Relaxed surfaces of NiGe (Pnma)

Miller indices refer to the conventional cell with roughly a = 5.4 Å, b = 3.4 Å, c = 5.8 Å. A slab's termination, or an adsorbate's site, needn't be the most stable one. Unless it was free, the lattice is the bulk crystal's, which may come from another functional.

A (111) slab (12 Ge and 12 Ni atoms), relaxed in RPBE:
24
Lattice="6.4763 0 0 1.8909 6.6005 0 0 0 21.6014" pbc="T T F"
Ni 2.047 5.661 7.509
Ge 6.212 6.171 7.661
Ge 5.983 2.726 8.077
Ge 2.191 3.451 8.056
Ni 4.42 4.511 8.213
Ge 1.831 0.325 8.532
Ni 3.746 1.798 8.467
Ni 5.951 0.651 9.324
Ni 6.919 4.604 9.465
Ge 4.626 4.943 10.518
Ni 2.754 3.342 10.571
Ge 4.184 1.43 10.817
Ge 6.877 2.544 10.785
Ni 1.831 0.631 11.03
Ge 1.85 5.631 11.083
Ni 6.033 5.969 12.137
Ni 5.111 3.322 12.277
Ni 0.839 2.176 13.135
Ge 2.754 3.649 13.069
Ni 2.056 6.063 13.388
Ge 2.395 0.522 13.546
Ge 5.079 1.247 13.524
Ge 6.741 4.403 13.941
Ni 4.43 4.913 14.092

A (111) slab with CO added as an adsorbate (1 C, 12 Ge, 12 Ni and 1 O atoms), relaxed in RPBE with the first 15 atoms held:
26
Lattice="6.4763 0 0 1.8909 6.6005 0 0 0 21.6014" pbc="T T F"
Ni 2.047 5.661 6.259
Ge 6.212 6.171 6.411
Ge 5.983 2.726 6.827
Ge 2.191 3.451 6.806
Ni 4.42 4.511 6.963
Ni 3.746 1.798 7.217
Ge 1.831 0.325 7.282
Ni 5.951 0.651 8.074
Ni 6.919 4.604 8.215
Ni 2.754 3.342 9.321
Ge 4.626 4.943 9.268
Ge 6.877 2.544 9.535
Ge 4.184 1.43 9.567
Ni 1.831 0.631 9.78
Ge 1.85 5.631 9.833
Ni 6.007 5.974 10.925
Ni 5.136 3.355 11.037
Ge 2.845 3.662 11.849
Ni 0.904 2.18 11.871
Ni 2.08 6.082 12.125
Ge 2.421 0.495 12.262
Ge 5.125 1.273 12.273
Ge 6.798 4.389 12.618
Ni 4.523 4.882 13.048
C 4.365 4.946 14.816
O 4.248 4.986 15.966
